Relaxed point defects in Ba5Si8O21 (C2/c)

Each is one defect in a periodic cell, named by the atoms that it adds and removes. Nearby atoms may have rearranged, and its site needn't be the most stable one. Unless it was free, the lattice is the bulk crystal's, which may come from another functional.

Rh in place of one Si atom (Ba20O84RhSi31, atomic moments summing to 1 μB), loosely relaxed in r2SCAN:
136
Lattice="0 -9.4117 0 -1.9562 0 13.7809 -16.4512 -2.3529 -0.018" pbc="T T T"
O -11.259 -2.474 0.04
O -11.271 -7.112 0.103
Ba -0.074 -4.744 0.086
Ba -0.064 -0.038 0.072
Ba -3.845 -2.365 0.72
Ba -3.843 -7.069 0.761
O -15.176 -9.487 0.866
O -15.156 -4.785 0.88
O -8.792 -6.969 1.106
O -8.807 -2.242 1.097
Si -10.337 -7.293 1.389
Si -10.349 -2.596 1.351
Ba -7.425 -9.453 1.587
O -2.558 -9.371 1.606
Ba -7.439 -4.743 1.58
O -2.569 -4.655 1.619
O -12.834 -9.404 2.011
O -10.314 -8.837 2.013
O -12.806 -4.727 2.007
O -10.298 -4.12 2.033
Si -14.413 -9.782 2.217
Si -14.389 -5.074 2.232
O -5.908 -6.966 2.485
O -5.904 -2.272 2.471
O -14.435 -11.345 2.69
O -14.421 -6.638 2.709
O -10.928 -6.492 2.713
O -10.987 -1.785 2.653
Si -11.458 -9.647 2.863
Si -11.438 -4.949 2.878
O -16.866 -2.613 3.042
Si -2.041 -0.369 3.043
O -16.873 -7.261 3.061
Si -2.048 -5.053 3.058
O -2.417 -6.621 3.374
O -2.454 -1.926 3.359
O -14.959 -9.005 3.557
O -14.92 -4.292 3.576
Si -15.405 -7.437 3.741
Si -15.401 -2.729 3.747
Si -5.962 -7.367 4.013
Si -5.976 -2.658 4.003
O -6.512 -4.202 4.149
O -6.491 -8.911 4.158
O -11.586 -9.326 4.408
O -2.59 -8.982 4.363
O -11.581 -4.628 4.419
O -2.613 -4.271 4.381
Si -2.917 -7.417 4.716
Si -2.943 -2.699 4.718
O -4.54 -7.241 4.818
O -4.568 -2.534 4.825
O -7.068 -1.849 4.925
O -7.035 -6.562 4.959
Ba -9.978 -2.462 5.112
Ba -10.028 -7.148 5.241
O -15.277 -7.074 5.278
O -15.309 -2.315 5.271
Si -7.117 -9.691 5.488
Si -7.112 -4.987 5.484
O -8.672 -9.379 5.707
O -8.673 -4.695 5.703
Ba -13.74 -9.477 6.051
O -2.286 -7.039 6.117
Ba -13.727 -4.885 6.065
O -2.314 -2.302 6.112
O -12.328 -2.451 6.624
O -6.234 -9.485 6.806
O -6.247 -4.749 6.808
O -12.214 -6.948 6.982
Ba -1.025 -4.754 6.977
Ba -1.013 -0.021 7.003
Ba -4.846 -7.045 7.641
O -16.166 -4.795 7.726
Ba -4.818 -2.331 7.651
O -15.916 -9.412 7.784
O -9.737 -2.26 7.753
O -9.734 -7.014 7.934
Rh -11.511 -2.132 8.2
Si -11.28 -6.754 8.272
O -3.495 -9.501 8.505
Ba -8.44 -9.279 8.498
O -3.515 -4.79 8.497
Ba -8.43 -4.578 8.456
O -13.552 -9.457 8.937
O -11.304 -5.212 8.936
O -13.832 -4.768 8.856
Si -15.159 -9.128 9.147
Si -15.424 -4.46 9.08
O -6.954 -2.367 9.342
O -6.896 -7.039 9.366
O -10.974 -10.081 9.507
O -15.538 -2.884 9.482
O -15.285 -7.575 9.645
O -11.78 -7.617 9.585
Si -12.516 -4.509 9.796
O -12.218 -2.888 9.798
O -17.841 -11.322 9.946
Si -12.251 -9.151 9.923
Si -3.014 -9.044 9.94
O -17.781 -6.954 9.879
Si -2.954 -4.405 9.925
O -3.579 -7.535 10.241
O -3.323 -2.839 10.254
O -15.911 -5.217 10.449
O -15.68 -9.944 10.473
Si -16.355 -11.432 10.61
Si -16.333 -6.793 10.63
Si -6.99 -6.652 10.896
Si -6.954 -1.976 10.876
O -7.449 -9.835 11.046
O -7.563 -5.122 11.027
O -3.495 -5.179 11.262
O -12.676 -4.938 11.307
O -3.472 -0.486 11.26
O -12.593 -9.26 11.467
Si -3.958 -6.714 11.603
O -5.505 -2.148 11.618
Si -3.872 -2.044 11.579
O -5.586 -6.734 11.732
O -8.058 -7.49 11.816
O -8.021 -2.759 11.847
O -16.29 -2.485 12.12
Ba -10.998 -2.136 12.13
O -16.295 -7.167 12.167
Ba -11.021 -6.912 12.19
Si -8.084 -9.059 12.373
Si -8.139 -4.334 12.371
O -9.633 -9.362 12.639
O -9.702 -4.598 12.608
Ba -14.692 -9.282 13.028
O -3.339 -7.161 12.986
Ba -14.715 -4.633 13.005
O -3.315 -2.454 13
O -7.194 -9.278 13.686
O -7.254 -4.592 13.679

Rh in place of one Si atom (Ba20O84RhSi31, charge +3), loosely relaxed in r2SCAN:
136
Lattice="0 -9.4117 0 -1.9562 0 13.7809 -16.4512 -2.3529 -0.018" pbc="T T T"
Ba -0.012 -0.01 0.01
O -11.06 -7.45 0.122
O -11.357 -2.25 0.208
Ba -3.691 -7.084 0.766
Ba -3.61 -2.45 0.785
O -14.84 -9.593 0.911
O -8.563 -6.935 0.939
O -15.064 -4.636 0.854
O -8.778 -2.472 0.981
Si -10.047 -7.35 1.324
Si -10.318 -2.722 1.305
Ba -7.152 -9.654 1.371
O -2.391 -9.313 1.618
Ba -7.204 -4.788 1.575
O -2.149 -4.663 1.66
O -10.52 -4.267 1.821
O -9.598 -8.812 2.109
O -12.865 -5.32 2.069
Si -14.487 -5.173 2.221
Si -14.465 -9.748 2.421
O -5.826 -2.33 2.387
O -12.894 -8.952 2.497
O -5.755 -6.918 2.489
O -15.095 -6.657 2.572
O -10.656 -6.649 2.695
Si -11.433 -5.206 2.818
O -10.505 -2 2.859
O -14.188 -11.227 3.026
O -16.667 -2.643 2.97
Si -1.86 -0.322 3.047
Rh -10.814 -9.654 3.197
Si -2.21 -4.999 3.208
O -2.706 -6.552 3.397
O -2.41 -1.83 3.393
O -15.344 -9.012 3.567
O -14.742 -4.301 3.586
O -12.341 -8.86 3.837
Si -15.283 -2.774 3.822
O -6.916 -8.772 3.891
Si -15.637 -7.422 3.915
Si -6.029 -2.552 3.94
Si -5.969 -7.413 3.97
O -0.793 -4.853 4.028
O -3.249 -4.117 4.112
O -6.431 -4.104 4.235
O -2.265 -8.9 4.392
O -11.462 -4.813 4.355
O -7.379 -1.793 4.546
O -9.469 -9.582 4.658
Si -2.982 -7.467 4.723
Si -3.139 -2.579 4.661
O -4.603 -7.752 4.809
O -4.729 -2.108 4.837
Si -7.786 -9.674 4.919
O -6.86 -6.494 4.988
O -14.987 -7.101 5.322
Ba -10.057 -2.843 5.431
O -15.33 -2.454 5.371
Ba -9.854 -6.909 5.459
Si -6.921 -4.95 5.56
O -8.487 -4.738 5.887
O -2.456 -6.929 6.114
O -2.427 -2.407 6.066
Ba -13.979 -9.66 6.197
Ba -13.729 -4.881 6.153
O -7.657 -9.231 6.415
O -6.039 -4.684 6.86
Ba -1.022 -4.691 6.94
O -12.225 -2.235 6.913
O -12.08 -6.806 6.964
Ba -1.092 -0.083 7.009
O -16.157 -9.442 7.746
Ba -4.696 -6.905 7.691
Ba -4.679 -2.458 7.722
O -16.126 -4.739 7.755
O -9.808 -2.44 8.043
O -9.714 -7.053 8.106
Si -11.269 -6.72 8.341
Si -11.358 -2.073 8.262
O -3.6 -9.459 8.497
O -3.268 -4.733 8.533
Ba -8.296 -4.592 8.624
Ba -8.546 -9.301 8.742
O -11.329 -9.927 8.837
O -13.839 -9.325 8.897
O -13.791 -4.743 8.941
O -11.245 -5.216 9.05
Si -15.445 -9.07 9.115
Si -15.388 -4.4 9.115
O -6.792 -7.043 9.315
O -6.777 -2.412 9.353
O -15.605 -7.497 9.506
O -15.448 -2.815 9.511
O -11.95 -7.58 9.576
O -12.031 -2.843 9.559
Si -12.449 -9.129 9.74
Si -12.45 -4.405 9.819
O -1.414 -9.207 9.927
Si -3.039 -9.054 9.928
Si -2.99 -4.363 10.05
O -3.398 -7.482 10.233
O -3.376 -2.779 10.244
O -15.919 -9.868 10.461
O -17.909 -6.911 10.513
O -15.929 -5.143 10.474
Si -16.388 -11.44 10.597
Si -16.319 -6.712 10.751
Si -6.881 -6.738 10.864
Si -6.841 -2.037 10.89
O -7.288 -9.881 11.016
O -7.315 -5.176 11.088
O -3.856 -5.14 11.195
O -12.522 -9.512 11.269
O -3.573 -0.425 11.264
O -12.563 -4.672 11.377
O -8.078 -7.55 11.643
Si -3.938 -6.729 11.586
Si -3.856 -2.001 11.601
O -5.537 -7.05 11.74
O -5.467 -2.222 11.747
O -7.984 -2.818 11.771
Ba -10.916 -6.911 12.054
O -16.25 -2.453 12.116
Ba -10.939 -2.263 12.054
O -15.925 -7.074 12.243
Si -7.987 -9.08 12.277
Si -7.981 -4.373 12.374
O -9.527 -9.483 12.493
O -9.533 -4.705 12.603
Ba -14.616 -9.392 12.951
O -3.2 -7.044 12.953
Ba -14.728 -4.576 13.008
O -3.188 -2.407 12.978
O -7.095 -9.207 13.599
Ba -18.381 -7.054 13.716
O -7.095 -4.548 13.7

Ni in place of one Si atom (Ba20NiO84Si31, charge -2, atomic moments summing to 1.9 μB), loosely relaxed in r2SCAN:
136
Lattice="0 -9.4117 0 -1.9562 0 13.7809 -16.4512 -2.3529 -0.018" pbc="T T T"
Ba -16.263 -11.668 0.009
O -11.094 -7.193 0.112
O -11.143 -2.47 0.05
O -15.112 -9.324 0.226
Ba -3.677 -7.192 0.795
O -15.06 -4.744 0.767
Ba -3.66 -2.485 0.785
O -8.651 -7.048 1.125
O -8.715 -2.373 1.138
Si -10.196 -7.39 1.421
Si -10.28 -2.654 1.384
Ba -7.371 -9.533 1.615
Ba -7.376 -4.811 1.595
O -2.173 -4.673 1.629
O -2.165 -9.371 1.668
O -10.338 -4.223 1.94
Ni -14.62 -9.543 2.007
O -12.681 -9.405 1.976
O -10.13 -8.916 2.07
O -12.836 -4.985 2.077
Si -14.478 -5.11 2.196
O -15.052 -11.397 2.395
O -5.82 -6.986 2.477
O -5.821 -2.294 2.472
O -14.854 -6.658 2.579
O -10.803 -6.566 2.732
O -10.877 -1.856 2.695
Si -11.398 -9.694 2.848
Si -11.411 -5.051 2.867
Si -2.047 -5.071 3.159
Si -2.058 -0.387 3.189
O -2.552 -6.632 3.33
O -2.627 -1.928 3.33
O -14.945 -4.292 3.526
O -14.973 -8.957 3.844
Si -15.409 -2.708 3.759
Si -15.399 -7.429 3.941
O -0.596 -4.927 3.857
O -0.614 -0.383 3.927
Si -6.001 -7.315 4.012
Si -6.018 -2.622 4.007
O -6.486 -8.865 4.197
O -3.027 -4.285 4.219
O -6.532 -4.163 4.179
O -2.998 -8.974 4.258
O -11.417 -9.4 4.421
O -11.482 -4.651 4.395
Si -3.061 -7.401 4.684
Si -3.094 -2.724 4.683
O -7.167 -6.505 4.836
O -7.173 -1.788 4.821
O -4.653 -7.076 4.911
O -4.684 -2.412 4.93
O -14.889 -2.329 5.223
Ba -10.03 -7.169 5.279
Ba -10.044 -2.402 5.254
O -14.984 -6.828 5.36
Si -7.097 -9.682 5.507
Si -7.128 -4.977 5.498
O -8.624 -9.333 5.826
O -8.661 -4.633 5.797
Ba -13.606 -9.47 6.004
O -2.317 -7.069 6.039
O -2.338 -2.404 6.034
Ba -13.609 -4.681 6.069
Ba -17.325 -2.347 6.724
O -6.164 -9.563 6.805
Ba -17.342 -7.051 6.772
O -6.196 -4.842 6.796
O -12.153 -6.95 6.938
O -12.154 -2.284 6.947
O -16.1 -4.726 7.615
O -16.108 -9.47 7.65
Ba -4.673 -6.936 7.678
Ba -4.661 -2.23 7.696
O -9.719 -2.341 8.047
O -9.727 -7.049 8.053
Si -11.288 -6.744 8.262
Si -11.281 -2.046 8.262
O -3.129 -9.42 8.481
Ba -8.392 -9.307 8.498
O -3.148 -4.74 8.509
Ba -8.396 -4.588 8.484
O -11.339 -9.886 8.801
O -11.34 -5.18 8.832
O -13.848 -9.233 8.936
O -13.854 -4.504 8.937
Si -15.472 -9.071 9.04
Si -15.483 -4.336 9.014
O -6.849 -7.124 9.317
O -15.816 -2.767 9.345
O -6.818 -2.427 9.339
O -15.802 -7.495 9.366
O -11.916 -7.535 9.58
O -11.903 -2.828 9.592
Si -12.43 -9.086 9.735
Si -12.439 -4.372 9.745
Si -3.014 -9.042 10.017
Si -3.013 -4.356 10.041
O -3.505 -7.485 10.218
O -3.472 -2.79 10.228
O -16.026 -5.123 10.336
O -15.982 -9.848 10.386
Si -16.363 -11.413 10.692
O -1.54 -9.185 10.687
Si -16.354 -6.69 10.682
O -1.53 -4.515 10.7
Si -7.018 -6.806 10.858
Si -6.977 -2.101 10.88
O -7.509 -5.26 11.048
O -3.997 -0.441 11.041
O -7.476 -9.966 11.061
O -3.984 -5.147 11.096
O -12.466 -9.474 11.264
O -12.511 -4.765 11.274
Si -4.07 -6.715 11.556
Si -4.024 -1.99 11.557
O -8.169 -7.634 11.682
O -5.664 -7.045 11.734
O -8.137 -2.916 11.705
O -5.618 -2.339 11.756
O -15.779 -7.039 12.104
O -15.815 -2.469 12.092
Ba -11.019 -7.005 12.161
Ba -11.016 -2.276 12.158
Si -8.094 -9.152 12.371
Si -8.103 -4.444 12.368
O -9.625 -9.504 12.676
O -9.64 -4.779 12.661
O -3.39 -7.034 12.937
O -3.297 -2.275 12.923
Ba -14.584 -4.688 13.049
Ba -14.642 -9.392 13.103
O -7.157 -9.269 13.665
Ba -18.274 -7.133 13.682
O -7.169 -4.579 13.664

Ni in place of one Si atom (Ba20NiO84Si31, atomic moments summing to 1.9 μB), loosely relaxed in r2SCAN:
136
Lattice="0 -9.4117 0 -1.9562 0 13.7809 -16.4512 -2.3529 -0.018" pbc="T T T"
O -11.242 -2.46 0.042
Ba -0.02 -0.047 0
O -11.292 -7.095 0.073
Ba -0.054 -4.743 0.069
Ba -3.81 -2.395 0.739
O -15.178 -9.401 0.822
Ba -3.791 -7.118 0.776
O -15.172 -4.763 0.861
O -8.823 -7.001 1.119
O -8.78 -2.283 1.082
Si -10.323 -2.623 1.344
Si -10.378 -7.303 1.371
Ba -7.426 -9.473 1.596
O -2.239 -9.392 1.627
Ba -7.436 -4.768 1.584
O -2.524 -4.677 1.611
O -10.401 -8.864 1.947
O -12.884 -9.614 2.023
O -12.838 -4.705 2.019
O -10.312 -4.167 1.979
Si -14.498 -9.799 2.19
Si -14.425 -5.057 2.223
O -5.898 -6.971 2.456
O -5.882 -2.254 2.479
O -14.8 -11.366 2.557
O -14.469 -6.631 2.67
O -10.986 -6.513 2.698
O -10.923 -1.826 2.673
Si -11.476 -9.711 2.847
Si -11.454 -4.953 2.861
Si -2.058 -5.078 3.069
O -16.892 -7.285 3.157
Si -2.081 -0.381 3.151
O -2.54 -1.948 3.34
O -2.459 -6.643 3.359
O -14.945 -9.008 3.555
O -14.983 -4.295 3.568
Si -15.387 -7.439 3.756
O -0.579 -0.257 3.778
Si -15.414 -2.736 3.859
Si -6.005 -7.316 3.996
Si -6 -2.642 4.007
O -6.569 -4.172 4.146
O -2.996 -8.988 4.243
O -6.472 -8.875 4.172
O -11.574 -9.348 4.384
O -11.571 -4.608 4.399
O -2.675 -4.297 4.369
Si -3.037 -7.417 4.688
Si -2.987 -2.724 4.713
O -4.628 -7.053 4.849
O -7.155 -6.528 4.863
O -4.608 -2.555 4.862
O -7.086 -1.81 4.912
Ba -10.028 -7.127 5.244
Ba -9.997 -2.422 5.21
O -15.204 -7.069 5.286
O -14.937 -2.322 5.311
Si -7.108 -9.661 5.492
Si -7.167 -4.978 5.469
O -8.658 -9.335 5.726
O -8.715 -4.665 5.731
Ba -13.641 -9.447 6.094
O -2.302 -7.133 6.063
Ba -13.666 -4.844 6.094
O -2.316 -2.314 6.083
O -6.214 -9.473 6.808
O -6.269 -4.802 6.782
Ba -1.013 -4.769 6.936
Ba -17.424 -2.382 6.919
O -12.144 -2.448 6.895
O -12.192 -6.96 6.975
Ba -4.841 -7.042 7.644
Ba -4.805 -2.32 7.65
O -16.164 -4.815 7.7
O -15.932 -9.388 7.761
O -9.638 -2.262 7.81
O -9.714 -6.996 7.949
Si -11.265 -6.736 8.266
Ni -11.28 -2.119 8.335
O -3.415 -9.518 8.478
Ba -8.399 -9.247 8.499
O -3.504 -4.807 8.476
Ba -8.403 -4.595 8.458
O -13.556 -9.407 8.892
O -11.313 -5.183 8.889
O -13.841 -4.729 8.854
Si -15.162 -9.101 9.117
Si -15.436 -4.447 9.055
O -10.982 -9.998 9.336
O -6.92 -2.363 9.343
O -6.875 -7.048 9.399
O -15.61 -2.866 9.42
O -15.28 -7.552 9.624
O -11.779 -7.582 9.588
O -12.178 -2.86 9.731
Si -12.508 -4.459 9.769
Si -12.259 -9.125 9.874
Si -3.013 -9.048 9.932
O -17.769 -6.944 9.852
Si -2.942 -4.418 9.901
O -17.856 -11.254 10.047
O -3.641 -7.559 10.217
O -3.342 -2.86 10.232
O -15.648 -9.926 10.448
O -15.912 -5.196 10.435
Si -16.335 -11.407 10.602
Si -16.327 -6.776 10.614
Si -6.982 -6.654 10.926
Si -6.951 -1.988 10.879
O -7.571 -5.132 11.043
O -7.422 -9.84 11.064
O -3.461 -5.205 11.239
O -3.511 -0.508 11.225
O -12.64 -4.903 11.284
O -12.56 -9.3 11.421
Si -3.955 -6.726 11.59
O -5.514 -2.192 11.637
Si -3.882 -2.067 11.561
O -5.578 -6.701 11.762
O -8.049 -2.768 11.817
O -8.033 -7.502 11.856
O -16.2 -2.472 12.107
Ba -11.012 -2.16 12.109
O -16.286 -7.156 12.15
Ba -11.017 -6.912 12.185
Si -8.057 -9.076 12.398
Si -8.141 -4.331 12.382
O -9.698 -4.614 12.629
O -9.608 -9.386 12.652
Ba -14.667 -9.301 13.015
O -3.323 -7.189 12.962
Ba -14.682 -4.647 12.99
O -3.296 -2.464 12.974
O -7.157 -9.302 13.707
O -7.242 -4.567 13.685

Ni in place of one Si atom (Ba20NiO84Si31, charge +2), loosely relaxed in r2SCAN:
136
Lattice="0 -9.4117 0 -1.9562 0 13.7809 -16.4512 -2.3529 -0.018" pbc="T T T"
Ba -0.051 -4.673 0.038
O -11.247 -7.106 0.051
O -11.148 -2.571 0.09
O -15.137 -9.337 0.77
Ba -3.699 -7.161 0.778
O -15.1 -4.735 0.814
Ba -3.769 -2.385 0.767
O -8.814 -7.02 1.116
O -8.732 -2.306 1.136
Si -10.369 -7.327 1.376
Si -10.27 -2.675 1.422
Ba -7.378 -9.475 1.627
O -2.143 -9.354 1.636
Ba -7.384 -4.822 1.623
O -2.55 -4.657 1.588
O -10.398 -8.887 1.941
O -12.877 -9.655 2.012
O -12.785 -4.671 2.046
Si -14.503 -9.775 2.148
O -10.225 -4.185 2.113
Si -14.384 -5.024 2.194
O -5.89 -7.048 2.429
O -14.882 -11.331 2.491
O -5.878 -2.248 2.505
O -14.433 -6.596 2.646
O -10.988 -6.54 2.697
O -10.904 -1.842 2.702
Si -11.478 -9.726 2.847
Si -11.428 -4.977 2.91
Si -2.047 -5.048 3.036
O -16.874 -7.26 3.053
Si -2.043 -0.347 3.163
O -2.46 -6.606 3.344
O -2.527 -1.908 3.34
O -14.937 -8.975 3.509
O -14.976 -4.263 3.524
Si -15.39 -7.407 3.695
Si -15.396 -2.706 3.832
O -0.57 -0.241 3.871
Si -6.006 -7.339 3.981
Si -5.974 -2.647 4.031
O -6.474 -8.893 4.204
O -2.996 -8.948 4.221
O -6.535 -4.181 4.164
O -11.567 -9.351 4.384
O -2.613 -4.262 4.357
O -11.551 -4.668 4.459
Si -3.045 -7.377 4.668
Si -2.959 -2.698 4.708
O -4.645 -7.03 4.835
O -7.194 -6.532 4.785
O -4.581 -2.556 4.876
O -7.063 -1.833 4.956
Ba -9.938 -2.436 5.148
Ba -10.027 -7.183 5.222
O -15.24 -7.042 5.233
O -14.841 -2.299 5.264
Si -7.081 -9.683 5.526
Si -7.148 -5.013 5.454
O -8.637 -9.385 5.795
O -8.686 -4.657 5.762
Ba -13.732 -9.346 6.031
O -2.324 -7.087 6.048
Ba -13.756 -4.895 6.025
O -2.306 -2.285 6.088
Ba -17.41 -11.745 6.816
O -6.185 -9.462 6.839
O -6.264 -4.901 6.783
O -12.243 -7.028 6.941
Ba -1.044 -4.732 6.918
O -12.127 -2.26 6.862
O -16.106 -4.797 7.65
O -16.012 -9.347 7.699
Ba -4.714 -7.018 7.663
Ba -4.709 -2.259 7.685
O -9.717 -2.389 7.899
O -9.768 -7.068 7.966
Si -11.322 -6.787 8.227
Ni -11.318 -2.063 8.302
O -3.162 -9.455 8.497
Ba -8.318 -9.225 8.531
O -3.489 -4.759 8.481
Ba -8.336 -4.714 8.488
O -11.371 -5.21 8.782
O -13.833 -4.416 8.826
O -13.694 -9.489 8.924
Si -15.467 -4.345 9.021
O -11.094 -9.919 9.14
Si -15.302 -9.098 9.09
O -6.981 -2.384 9.293
O -6.871 -7.062 9.39
O -15.862 -2.797 9.368
O -11.884 -7.592 9.571
O -15.302 -7.539 9.586
Si -12.467 -4.429 9.701
O -11.917 -2.852 9.746
Si -12.391 -9.128 9.84
O -17.761 -6.822 9.859
Si -2.939 -4.354 9.911
Si -3.047 -9.062 10.028
O -3.54 -7.505 10.216
O -3.387 -2.807 10.227
O -15.916 -9.871 10.396
O -15.82 -5.152 10.397
Si -16.302 -6.712 10.591
Si -16.389 -11.412 10.705
O -1.563 -9.151 10.7
Si -6.945 -6.688 10.931
Si -7.015 -2.074 10.852
O -7.414 -9.91 11.071
O -7.57 -5.181 11.062
O -3.99 -0.478 11.079
O -3.44 -5.153 11.249
O -12.575 -4.817 11.228
O -12.548 -9.388 11.387
Si -4.03 -2.048 11.534
Si -3.904 -6.688 11.587
O -5.627 -2.424 11.645
O -5.534 -6.713 11.738
O -8.19 -2.827 11.72
O -7.984 -7.556 11.851
O -16.238 -7.089 12.127
O -15.874 -2.408 12.144
Ba -10.978 -6.973 12.179
Ba -10.976 -2.187 12.212
Si -8.02 -9.122 12.399
Si -8.174 -4.359 12.365
O -9.582 -9.407 12.655
O -9.716 -4.703 12.653
O -3.342 -2.326 12.932
Ba -14.734 -9.28 12.99
O -3.289 -7.15 12.966
Ba -14.674 -4.662 12.999
O -7.137 -9.359 13.715
O -7.277 -4.503 13.679
Ba -18.385 -2.378 13.695

Ni in place of one Si atom (Ba20NiO84Si31, charge -4), loosely relaxed in r2SCAN:
136
Lattice="0 -9.4117 0 -1.9562 0 13.7809 -16.4512 -2.3529 -0.018" pbc="T T T"
Ba -16.218 -11.646 0.125
Ba -16.272 -7.234 0.141
O -11.132 -2.498 0.095
O -11.035 -7.246 0.164
O -15.149 -9.371 0.429
Ba -3.556 -7.188 0.817
O -14.973 -4.66 0.757
Ba -3.633 -2.452 0.775
O -8.594 -7.007 1.108
O -8.677 -2.339 1.102
Si -10.233 -2.63 1.411
Si -10.123 -7.385 1.47
Ba -7.33 -9.51 1.607
Ba -7.34 -4.777 1.584
O -2.348 -4.673 1.584
O -2.213 -9.389 1.682
O -10.244 -4.181 2.013
O -12.566 -9.231 2.101
O -12.751 -4.953 2.056
O -9.96 -8.862 2.216
Si -14.411 -5.094 2.181
Ni -15.504 -9.414 2.3
O -14.935 -11.398 2.423
O -5.789 -6.988 2.476
O -14.799 -6.619 2.484
O -5.829 -2.265 2.486
O -10.788 -1.803 2.714
O -10.719 -6.525 2.757
Si -11.304 -9.633 2.914
Si -11.357 -5.024 2.884
Si -2.104 -5.012 3.119
Si -2.029 -0.398 3.198
O -2.662 -1.915 3.34
O -2.532 -6.59 3.36
O -14.856 -4.304 3.533
Si -15.569 -7.661 3.631
Si -15.352 -2.727 3.746
O -0.694 -4.596 3.788
O -0.567 -0.474 3.874
Si -5.972 -7.313 4.011
Si -6.028 -2.592 4.02
O -15.804 -9.25 4.176
O -6.476 -8.858 4.202
O -3.18 -4.277 4.15
O -6.538 -4.137 4.181
O -2.904 -8.956 4.303
O -11.465 -4.648 4.419
O -11.308 -9.426 4.509
Si -3.017 -7.377 4.699
Si -3.128 -2.739 4.673
O -7.135 -6.493 4.832
O -7.194 -1.769 4.831
O -4.627 -7.102 4.913
O -14.887 -7.056 5.043
O -4.708 -2.36 4.952
Ba -10.032 -7.177 5.287
O -14.883 -2.426 5.257
Ba -10.07 -2.404 5.267
Si -7.08 -9.667 5.523
Si -7.116 -4.967 5.497
Ba -13.736 -9.476 5.767
O -8.65 -4.643 5.808
O -8.593 -9.295 5.874
Ba -13.701 -4.876 5.95
O -2.346 -2.466 6.019
O -2.332 -7.034 6.081
Ba -17.261 -11.727 6.64
Ba -17.207 -7.14 6.577
O -6.13 -9.562 6.808
O -6.18 -4.824 6.79
O -12.149 -6.934 6.946
O -12.143 -2.222 6.953
O -16.08 -9.478 7.639
O -16.09 -4.801 7.589
Ba -4.629 -6.901 7.674
Ba -4.588 -2.224 7.706
O -9.734 -7.05 8.075
O -9.72 -2.347 8.061
Si -11.297 -6.741 8.277
Si -11.281 -2.023 8.273
O -3.094 -9.409 8.449
Ba -8.382 -9.297 8.506
O -3.161 -4.712 8.48
Ba -8.393 -4.579 8.479
O -11.277 -9.886 8.884
O -13.812 -9.322 8.917
O -11.329 -5.179 8.854
O -13.854 -4.523 8.905
Si -15.43 -9.111 9.032
Si -15.487 -4.387 8.989
O -6.842 -7.096 9.295
O -15.853 -2.824 9.323
O -6.815 -2.401 9.295
O -15.7 -7.535 9.393
O -11.949 -7.534 9.579
O -11.925 -2.824 9.586
Si -12.454 -4.369 9.734
Si -12.431 -9.097 9.755
Si -3.008 -9.048 9.992
Si -2.981 -4.368 10.018
O -3.505 -7.491 10.193
O -16.004 -5.174 10.324
O -3.406 -2.796 10.254
O -15.981 -9.893 10.355
O -17.946 -6.953 10.61
Si -16.371 -11.449 10.677
O -1.551 -9.207 10.689
Si -16.329 -6.745 10.686
Si -7.011 -6.786 10.838
Si -6.971 -2.093 10.84
O -7.444 -9.952 11.045
O -7.512 -5.244 11.032
O -3.982 -5.152 11.05
O -4.036 -0.456 10.964
O -12.483 -9.446 11.293
O -12.54 -4.755 11.264
Si -4.058 -6.709 11.531
Si -4.02 -1.983 11.548
O -8.171 -7.624 11.64
O -8.168 -2.898 11.624
O -5.661 -7.026 11.714
O -5.618 -2.373 11.707
O -15.787 -7.072 12.125
O -15.812 -2.497 12.073
Ba -11.065 -7.006 12.17
Ba -11.075 -2.237 12.159
Si -8.077 -9.134 12.346
Si -8.133 -4.408 12.328
O -9.666 -4.757 12.622
O -9.604 -9.498 12.655
O -3.378 -7.044 12.902
O -3.338 -2.199 12.943
Ba -14.627 -4.686 13.053
Ba -14.776 -9.405 13.373
O -7.138 -9.235 13.637
O -7.209 -4.5 13.629
